Relaxed surfaces of Te5Sr6Bi2Mg2 (R-3m)

Miller indices refer to the conventional cell with roughly a = 4.7 Å, c = 81.1 Å. A slab's termination, or an adsorbate's site, needn't be the most stable one. Unless it was free, the lattice is the bulk crystal's, which may come from another functional.

A (1 0 -1 13) slab (6 Bi, 6 Mg, 18 Sr and 15 Te atoms), relaxed in r2SCAN+rVV10:
45
Lattice="4.7462 0 0 -2.3731 32.4368 0 0 0 24.5047" pbc="T T F"
Mg 0 12.259 8.03
Bi 2.373 13.801 8.173
Sr 0 16.285 8.489
Te 2.373 18.593 8.492
Sr 0 20.925 8.735
Te 2.373 23.258 8.682
Te 2.373 27.938 8.812
Te 0 0.187 8.941
Sr 0 25.594 8.87
Sr 0 30.276 8.999
Sr 2.373 2.524 9.13
Te 0 4.874 9.074
Bi 0 9.643 9.106
Sr 2.373 7.199 9.243
Mg 2.373 11.159 9.899
Mg 2.373 14.399 11.072
Bi 0 15.963 11.789
Sr 2.373 18.41 11.879
Te 0 20.776 11.992
Sr 2.373 23.13 12.056
Te 0 25.484 12.123
Sr 2.373 27.832 12.187
Sr 0 0.091 12.317
Te 0 30.18 12.252
Te 2.373 2.439 12.382
Sr 0 4.793 12.448
Te 2.373 7.146 12.512
Sr 0 9.513 12.626
Bi 2.373 11.96 12.715
Mg 0 13.524 13.432
Mg 0 16.764 14.606
Sr 0 20.723 15.261
Bi 2.373 18.279 15.398
Te 2.373 23.049 15.431
Sr 0 25.399 15.374
Sr 0 30.084 15.506
Sr 2.373 2.329 15.634
Te 2.373 27.736 15.564
Te 2.373 32.422 15.693
Te 0 4.664 15.823
Sr 2.373 6.998 15.77
Te 0 9.33 16.013
Sr 2.373 11.638 16.016
Bi 0 14.122 16.331
Mg 2.373 15.664 16.475

A (1 0 -1 16) slab (8 Bi, 8 Mg, 24 Sr and 20 Te atoms), relaxed in r2SCAN+rVV10 with the first 30 atoms held:
60
Lattice="4.7462 0 0 0 34.8635 0 0 0 26.7764" pbc="T T F"
Bi 2.373 11.595 10.896
Sr 0 9.155 11.107
Te 2.373 6.809 11.242
Mg 0 13.215 11.348
Sr 0 4.46 11.379
Te 2.373 2.112 11.516
Sr 0 34.627 11.653
Te 2.373 32.279 11.79
Sr 0 29.931 11.927
Te 2.373 27.582 12.064
Mg 0 16.48 12.232
Sr 0 25.234 12.201
Te 2.373 22.885 12.338
Sr 0 20.54 12.473
Bi 2.373 18.1 12.684
Bi 0 14.179 14.092
Sr 2.373 11.739 14.303
Te 0 9.394 14.438
Mg 2.373 15.799 14.544
Sr 2.373 7.045 14.575
Te 0 4.697 14.712
Sr 2.373 2.348 14.849
Te 0 0 14.986
Sr 2.373 32.515 15.123
Te 0 30.167 15.26
Mg 2.373 19.064 15.428
Sr 2.373 27.819 15.397
Te 0 25.47 15.534
Sr 2.373 23.124 15.669
Bi 0 20.684 15.88
Bi 0 8.929 7.604
Te 0 4.175 8.03
Sr 2.373 6.521 7.959
Sr 2.373 1.876 8.271
Mg 2.373 10.203 8.27
Te 0 34.387 8.288
Sr 2.373 32.076 8.546
Te 0 29.714 8.555
Te 0 25.029 8.827
Sr 2.373 27.408 8.822
Te 0 20.347 9.105
Sr 2.373 22.74 9.089
Mg 2.373 14.03 9.379
Bi 0 15.567 9.378
Sr 2.373 18.083 9.357
Sr 0 14.196 17.419
Bi 2.373 16.712 17.398
Mg 0 18.249 17.398
Sr 0 9.539 17.687
Te 2.373 11.932 17.671
Te 2.373 7.25 17.95
Sr 0 4.871 17.954
Sr 0 0.203 18.23
Te 2.373 2.565 18.221
Mg 0 22.076 18.506
Sr 0 30.403 18.505
Te 2.373 32.755 18.488
Te 2.373 28.104 18.746
Sr 0 25.758 18.817
Bi 2.373 23.35 19.173

A (1 0 -1 10) slab (12 Bi, 12 Mg, 36 Sr and 30 Te atoms), relaxed in r2SCAN+rVV10:
90
Lattice="9.4925 0 0 0 30.3746 0 0 0 26.4053" pbc="T T F"
Te 9.489 0.386 7.596
Sr 2.138 2.597 8.198
Sr 7.354 2.597 8.223
Te 4.744 4.662 8.341
Te 0.003 4.949 8.469
Mg 0.001 16.747 8.82
Mg 4.746 16.74 8.816
Sr 7.077 7.104 8.863
Sr 2.416 7.082 8.983
Te 0.004 9.359 9.093
Te 4.743 9.376 9.098
Bi 2.375 18.253 9.122
Bi 7.117 18.252 9.122
Sr 2.361 11.647 9.517
Sr 7.132 11.645 9.517
Bi 4.746 14.041 9.628
Bi 0 14.051 9.632
Sr -0.001 20.67 9.696
Sr 4.747 20.673 9.696
Te 2.368 22.947 9.943
Te 7.125 22.948 9.945
Sr 0.003 25.246 10.413
Sr 4.744 25.216 10.429
Mg 2.376 15.472 10.571
Mg 7.117 15.472 10.571
Te 7.09 27.523 10.648
Te 2.404 27.53 10.663
Sr 9.487 29.838 10.716
Sr 4.755 29.754 11.161
Te 2.416 1.822 11.348
Te 7.079 1.826 11.365
Sr 4.738 4.184 11.707
Sr 0.013 4.196 11.763
Te 7.11 6.517 12.047
Mg 2.373 18.528 12.072
Mg 7.119 18.528 12.071
Te 2.384 6.49 12.199
Sr 0.015 8.856 12.435
Sr 4.731 8.864 12.455
Te 7.121 11.188 12.743
Te 2.371 11.192 12.756
Bi 0 19.999 12.947
Bi 4.747 19.999 12.947
Sr 4.748 13.52 13.115
Sr 9.491 13.522 13.117
Sr 2.375 22.415 13.288
Sr 7.118 22.417 13.29
Bi 2.374 15.938 13.459
Bi 7.119 15.937 13.459
Te 0.002 24.745 13.649
Te 4.745 24.749 13.662
Sr 2.358 27.081 13.97
Sr 7.134 27.073 13.951
Te 9.482 29.447 14.206
Mg 0 17.409 14.333
Mg 4.746 17.409 14.334
Te 4.756 29.42 14.358
Sr 2.36 1.366 14.642
Sr 7.128 1.379 14.698
Te 4.787 3.737 15.04
Te 9.449 3.74 15.057
Sr 7.11 6.183 15.244
Sr 2.378 6.099 15.689
Te 9.462 8.407 15.742
Te 4.775 8.414 15.757
Mg 4.749 20.465 15.834
Mg 9.49 20.465 15.834
Sr 2.37 10.691 15.992
Sr 7.121 10.721 15.976
Te 0.005 12.99 16.463
Te 4.74 12.988 16.46
Sr 2.374 15.267 16.709
Sr 7.118 15.264 16.709
Bi 2.373 21.886 16.774
Bi 7.119 21.896 16.777
Sr 0.012 24.29 16.888
Sr 4.734 24.292 16.888
Bi 4.748 17.685 17.284
Bi 9.49 17.684 17.283
Te 2.369 26.578 17.312
Te 7.123 26.56 17.308
Sr 9.45 28.855 17.422
Sr 4.788 28.833 17.542
Mg 2.373 19.19 17.585
Mg 7.12 19.197 17.589
Te 2.37 0.614 17.936
Te 7.121 0.901 18.065
Sr 0.235 2.965 18.207
Sr 4.512 2.965 18.182
Te 2.376 5.176 18.809
